Relaxed crystal structures

NbRh (Pmma), relaxed in r2SCAN+rVV10:
{"group": "Pmma", "cell": {"a": 4.55, "b": 2.809, "c": 4.879}, "sites": [["Nb", "2e", 0.25, 0, 0.1986], ["Rh", "2f", 0.25, 0.5, 0.6881]]}

TiPt (Pmma), relaxed in r2SCAN+rVV10:
{"group": "Pmma", "cell": {"a": 4.591, "b": 2.749, "c": 4.838}, "sites": [["Ti", "2e", 0.25, 0, 0.1979], ["Pt", "2f", 0.25, 0.5, 0.6876]]}

ZrPt (Pmma), relaxed in r2SCAN+rVV10:
{"group": "Pmma", "cell": {"a": 4.819, "b": 2.911, "c": 5.13}, "sites": [["Zr", "2e", 0.25, 0, 0.2087], ["Pt", "2f", 0.25, 0.5, 0.6884]]}

LaPt (Pmma), relaxed in r2SCAN+rVV10:
{"group": "Pmma", "cell": {"a": 4.925, "b": 3.622, "c": 5.369}, "sites": [["La", "2e", 0.25, 0, 0.2344], ["Pt", "2f", 0.25, 0.5, 0.6993]]}

HfPd (Pmma), relaxed in r2SCAN+rVV10:
{"group": "Pmma", "cell": {"a": 4.548, "b": 3.152, "c": 5.003}, "sites": [["Hf", "2e", 0.25, 0, 0.2258], ["Pd", "2f", 0.25, 0.5, 0.6902]]}

MoPt (Pmma), relaxed in r2SCAN+rVV10:
{"group": "Pmma", "cell": {"a": 4.465, "b": 2.721, "c": 4.937}, "sites": [["Mo", "2e", 0.25, 0, 0.1625], ["Pt", "2f", 0.25, 0.5, 0.663]]}

WPt (Pmma), no spin, relaxed in r2SCAN+rVV10:
{"group": "Pmma", "cell": {"a": 4.474, "b": 2.732, "c": 4.947}, "sites": [["W", "2e", 0.25, 0, 0.1628], ["Pt", "2f", 0.25, 0.5, 0.6625]]}

LuPt (Pm-3m), relaxed in r2SCAN+rVV10:
{"group": "Pm-3m", "cell": {"a": 3.388}, "sites": [["Lu", "1a", 0, 0, 0], ["Pt", "1b", 0.5, 0.5, 0.5]]}

LaIr (P4/mmm), relaxed in r2SCAN+rVV10:
{"group": "P4/mmm", "cell": {"a": 3.638, "c": 3.416}, "sites": [["La", "1a", 0, 0, 0], ["Ir", "1d", 0.5, 0.5, 0.5]]}

HfZr (Pmma), relaxed in r2SCAN+rVV10:
{"group": "Pmma", "cell": {"a": 5.077, "b": 3.213, "c": 5.559}, "sites": [["Hf", "2e", 0.25, 0, 0.1657], ["Zr", "2f", 0.25, 0.5, 0.6684]]}

TiAu (Pmma), relaxed in r2SCAN+rVV10:
{"group": "Pmma", "cell": {"a": 4.587, "b": 2.956, "c": 4.911}, "sites": [["Ti", "2e", 0.25, 0, 0.1807], ["Au", "2f", 0.25, 0.5, 0.6759]]}

TiAu (P4/nmm), relaxed in r2SCAN+rVV10:
{"group": "P4/nmm", "origin": 2, "cell": {"a": 3.313, "c": 6.06}, "sites": [["Au", "2c", 0.25, 0.25, 0.1389], ["Ti", "2c", 0.25, 0.25, 0.6361]]}
